Relaxed structures: In2Te

In In2Te, every Te atom was replaced by S or Se. Each began in the structure of In2Te, and the atoms and the lattice relaxed within its symmetry.

In2Te (P-3m1), relaxed in r2SCAN (our DFT code):
{"group": "P-3m1", "cell": {"a": 4.457, "c": 5.47}, "sites": [["In", "2d", "1/3", "2/3", 0.3269], ["Te", "1a", 0, 0, 0]]}

In2Te (P-3m1), relaxed in r2SCAN+D3(BJ) (VASP):
{"group": "P-3m1", "cell": {"a": 4.422, "c": 5.419}, "sites": [["In", "2d", "1/3", "2/3", 0.3293], ["Te", "1a", 0, 0, 0]]}

In2Te (P-3m1), relaxed in r2SCAN-L (VASP):
{"group": "P-3m1", "cell": {"a": 4.513, "c": 5.463}, "sites": [["In", "2d", "1/3", "2/3", 0.3247], ["Te", "1a", 0, 0, 0]]}

In2Te (P-3m1), relaxed in HSE06 (our DFT code):
{"group": "P-3m1", "cell": {"a": 4.49, "c": 5.417}, "sites": [["In", "2d", "1/3", "2/3", 0.3254], ["Te", "1a", 0, 0, 0]]}

In2Te (P-3m1), relaxed in HSEsol+SOC (our DFT code):
{"group": "P-3m1", "cell": {"a": 4.368, "c": 5.406}, "sites": [["In", "2d", "1/3", "2/3", 0.33], ["Te", "1a", 0, 0, 0]]}

In2S (P-3m1), relaxed in r2SCAN (our DFT code):
{"group": "P-3m1", "cell": {"a": 3.996, "c": 5.526}, "sites": [["In", "2d", "1/3", "2/3", 0.3001], ["S", "1a", 0, 0, 0]]}

In2S (P-3m1), relaxed in PBEsol (our DFT code):
{"group": "P-3m1", "cell": {"a": 3.879, "c": 5.602}, "sites": [["In", "2d", "1/3", "2/3", 0.2996], ["S", "1a", 0, 0, 0]]}

In2S (P-3m1), relaxed in LDA (GPAW):
{"group": "P-3m1", "cell": {"a": 3.824, "c": 5.489}, "sites": [["In", "2d", "1/3", "2/3", 0.3034], ["S", "1a", 0, 0, 0]]}

In2S (P-3m1), relaxed in r2SCAN+D3(BJ) (VASP):
{"group": "P-3m1", "cell": {"a": 3.968, "c": 5.484}, "sites": [["In", "2d", "1/3", "2/3", 0.3018], ["S", "1a", 0, 0, 0]]}

In2S (P-3m1), relaxed in r2SCAN-L (VASP):
{"group": "P-3m1", "cell": {"a": 4.016, "c": 5.604}, "sites": [["In", "2d", "1/3", "2/3", 0.2969], ["S", "1a", 0, 0, 0]]}

In2S (P-3m1), relaxed in HSE06 (our DFT code):
{"group": "P-3m1", "cell": {"a": 4.082, "c": 5.477}, "sites": [["In", "2d", "1/3", "2/3", 0.2944], ["S", "1a", 0, 0, 0]]}

In2S (P-3m1), relaxed in HSEsol+SOC (our DFT code):
{"group": "P-3m1", "cell": {"a": 3.886, "c": 5.571}, "sites": [["In", "2d", "1/3", "2/3", 0.2997], ["S", "1a", 0, 0, 0]]}

In2Se (P-3m1), relaxed in r2SCAN (our DFT code):
{"group": "P-3m1", "cell": {"a": 4.156, "c": 5.544}, "sites": [["In", "2d", "1/3", "2/3", 0.3091], ["Se", "1a", 0, 0, 0]]}

In2Se (P-3m1), relaxed in PBEsol (our DFT code):
{"group": "P-3m1", "cell": {"a": 4.072, "c": 5.537}, "sites": [["In", "2d", "1/3", "2/3", 0.3102], ["Se", "1a", 0, 0, 0]]}

In2Se (P-3m1), relaxed in LDA (GPAW):
{"group": "P-3m1", "cell": {"a": 3.987, "c": 5.457}, "sites": [["In", "2d", "1/3", "2/3", 0.3151], ["Se", "1a", 0, 0, 0]]}

In2Se (P-3m1), relaxed in r2SCAN+D3(BJ) (VASP):
{"group": "P-3m1", "cell": {"a": 4.108, "c": 5.535}, "sites": [["In", "2d", "1/3", "2/3", 0.3108], ["Se", "1a", 0, 0, 0]]}

In2Se (P-3m1), relaxed in r2SCAN-L (VASP):
{"group": "P-3m1", "cell": {"a": 4.24, "c": 5.527}, "sites": [["In", "2d", "1/3", "2/3", 0.3065], ["Se", "1a", 0, 0, 0]]}

In2Se (P-3m1), relaxed in HSE06 (our DFT code):
{"group": "P-3m1", "cell": {"a": 4.23, "c": 5.462}, "sites": [["In", "2d", "1/3", "2/3", 0.3064], ["Se", "1a", 0, 0, 0]]}

In2Se (P-3m1), relaxed in HSEsol+SOC (our DFT code):
{"group": "P-3m1", "cell": {"a": 4.164, "c": 5.319}, "sites": [["In", "2d", "1/3", "2/3", 0.3115], ["Se", "1a", 0, 0, 0]]}

In2Se (P-3m1), held on the lattice of In2Te, relaxed in r2SCAN (our DFT code):
{"group": "P-3m1", "cell": {"a": 4.459, "c": 5.465}, "sites": [["In", "2d", "1/3", "2/3", 0.2964], ["Se", "1a", 0, 0, 0]]}

In2Se (P-3m1), held on the lattice of In2Te, relaxed in PBEsol (our DFT code):
{"group": "P-3m1", "cell": {"a": 4.292, "c": 5.574}, "sites": [["In", "2d", "1/3", "2/3", 0.3003], ["Se", "1a", 0, 0, 0]]}

In2Se (P-3m1), held on the lattice of In2Te, relaxed in LDA (GPAW):
{"group": "P-3m1", "cell": {"a": 4.192, "c": 5.523}, "sites": [["In", "2d", "1/3", "2/3", 0.3054], ["Se", "1a", 0, 0, 0]]}

In2Se (P-3m1), held on the lattice of In2Te, relaxed in r2SCAN+D3(BJ) (VASP):
{"group": "P-3m1", "cell": {"a": 4.421, "c": 5.42}, "sites": [["In", "2d", "1/3", "2/3", 0.3005], ["Se", "1a", 0, 0, 0]]}

In2Se (P-3m1), held on the lattice of In2Te, relaxed in r2SCAN-L (VASP):
{"group": "P-3m1", "cell": {"a": 4.513, "c": 5.464}, "sites": [["In", "2d", "1/3", "2/3", 0.2917], ["Se", "1a", 0, 0, 0]]}

In2Se (P-3m1), held on the lattice of In2Te, relaxed in HSE06 (our DFT code):
{"group": "P-3m1", "cell": {"a": 4.489, "c": 5.421}, "sites": [["In", "2d", "1/3", "2/3", 0.2923], ["Se", "1a", 0, 0, 0]]}

In2Se (P-3m1), held on the lattice of In2Te, relaxed in HSEsol+SOC (our DFT code):
{"group": "P-3m1", "cell": {"a": 4.373, "c": 5.398}, "sites": [["In", "2d", "1/3", "2/3", 0.2994], ["Se", "1a", 0, 0, 0]]}
